Relaxed structures from a DFT study of hexafluorobutadiene adsorbed on bare rutile SnO2(110)

They can include metastable forms and reference structures, such as a clean host or a free molecule. Learned potentials proposed many of the starting structures, and made any amorphous part.

A slab (C4F6O96Sn48), relaxed in r2SCAN+rVV10 with the first 72 atoms held:
154
Lattice="11.7086 0 0 4.0184 10.9974 0 0 0 34" pbc="T T F"
O 7.163 0.916 5
O 9.784 2.749 5
O 12.405 4.582 5
O 3.318 6.415 5
O 5.939 8.248 5
O 8.56 10.081 5
Sn 5.852 0 6.164
Sn 8.473 1.833 6.164
Sn 11.095 3.666 6.164
Sn 13.716 5.498 6.164
Sn 4.628 7.331 6.164
Sn 7.25 9.164 6.164
O 9.682 0.104 6.285
O 4.644 1.728 6.286
O 12.303 1.937 6.285
O 7.265 3.561 6.286
O 3.216 3.77 6.285
O 9.886 5.394 6.286
O 5.837 5.603 6.285
O 12.507 7.226 6.286
O 8.458 7.436 6.285
O 3.42 9.059 6.286
O 11.079 9.269 6.285
O 6.041 10.892 6.286
Sn 11.706 0 6.57
Sn 2.619 1.833 6.57
Sn 5.24 3.666 6.57
Sn 7.861 5.498 6.57
Sn 10.482 7.331 6.57
Sn 13.104 9.164 6.57
O 7.163 0.916 7.616
O 9.784 2.749 7.616
O 12.405 4.582 7.616
O 3.318 6.415 7.616
O 5.939 8.248 7.616
O 8.56 10.08 7.616
O 11.706 0 8.556
O 2.619 1.833 8.556
O 5.24 3.666 8.556
O 7.861 5.499 8.556
O 10.482 7.332 8.556
O 13.103 9.165 8.556
Sn 7.163 0.916 9.634
Sn 9.784 2.749 9.634
Sn 12.405 4.582 9.634
Sn 3.317 6.415 9.634
Sn 5.939 8.248 9.634
Sn 8.56 10.081 9.634
O 9.226 0.756 9.745
O 5.099 1.077 9.744
O 11.848 2.589 9.745
O 7.72 2.91 9.744
O 2.76 4.421 9.745
O 10.341 4.743 9.744
O 5.381 6.254 9.745
O 12.962 6.576 9.744
O 8.002 8.087 9.745
O 3.875 8.409 9.744
O 10.623 9.92 9.745
O 6.496 10.242 9.744
Sn 1.308 0.916 9.898
Sn 3.929 2.749 9.898
Sn 6.551 4.582 9.898
Sn 9.172 6.415 9.898
Sn 11.793 8.248 9.898
Sn 14.414 10.081 9.898
O 11.706 0 11.166
O 2.619 1.833 11.166
O 5.24 3.666 11.166
O 7.861 5.498 11.166
O 10.482 7.331 11.166
O 13.104 9.164 11.166
O 7.138 0.946 11.735
O 9.778 2.757 11.734
O 12.419 4.566 11.735
O 3.327 6.396 11.735
O 5.933 8.256 11.735
O 8.54 10.114 11.735
Sn 5.849 0.005 13.007
Sn 8.471 1.835 13.004
Sn 11.092 3.669 13.004
Sn 13.712 5.503 13.003
Sn 4.626 7.335 13.004
Sn 7.248 9.167 13.004
O 9.63 0.158 13.138
O 8.425 7.502 13.138
Sn 2.601 1.831 13.227
O 12.261 1.988 13.177
O 7.3 3.516 13.204
Sn 5.248 3.681 13.227
O 3.183 3.817 13.236
O 9.935 5.347 13.163
Sn 7.875 5.515 13.222
O 5.803 5.66 13.177
O 12.545 7.173 13.172
O 3.447 8.998 13.163
O 11.036 9.331 13.151
O 6.071 10.844 13.204
Sn 15.704 10.99 13.222
O 4.669 1.692 13.255
Sn 10.483 7.342 13.256
Sn 13.093 9.167 13.256
O 7.165 0.916 14.355
O 9.791 2.742 14.363
O 12.421 4.565 14.36
O 3.328 6.394 14.36
O 5.943 8.239 14.363
O 8.559 10.078 14.355
O 7.909 5.574 15.244
O 15.638 10.979 15.244
O 2.526 1.837 15.335
O 5.268 3.754 15.335
O 10.482 7.367 15.294
O 13.07 9.177 15.294
Sn 7.156 0.928 16.345
Sn 12.394 4.591 16.348
Sn 3.313 6.428 16.348
Sn 8.55 10.091 16.345
Sn 9.783 2.75 16.355
Sn 5.938 8.248 16.355
O 5.085 1.096 16.502
Sn 3.921 2.761 16.493
Sn 1.18 0.838 16.608
O 7.722 2.891 16.607
Sn 6.668 4.676 16.608
O 10.373 4.688 16.623
O 13.01 6.507 16.636
O 3.916 8.36 16.623
O 6.513 10.233 16.607
O 9.169 0.825 16.667
O 11.843 2.633 16.69
O 2.758 4.424 16.72
O 5.341 6.274 16.69
Sn 9.213 6.458 16.75
O 7.957 8.165 16.667
O 10.553 10.021 16.704
Sn 14.359 10.057 16.75
Sn 11.784 8.261 16.755
O 7.88 5.523 17.888
O 10.507 7.335 17.94
O 13.092 9.142 17.94
O 15.695 10.988 17.888
O 2.68 1.776 17.983
O 5.272 3.589 17.983
F 4.03 0.297 19.003
F 6.199 1.813 19.002
C 3.025 1.236 19.183
C 5.661 3.079 19.183
F 1.987 0.558 19.684
F 6.654 3.821 19.684
C 3.455 2.267 20.211
C 4.545 3.029 20.211
F 2.555 2.447 21.171
F 4.685 3.936 21.171
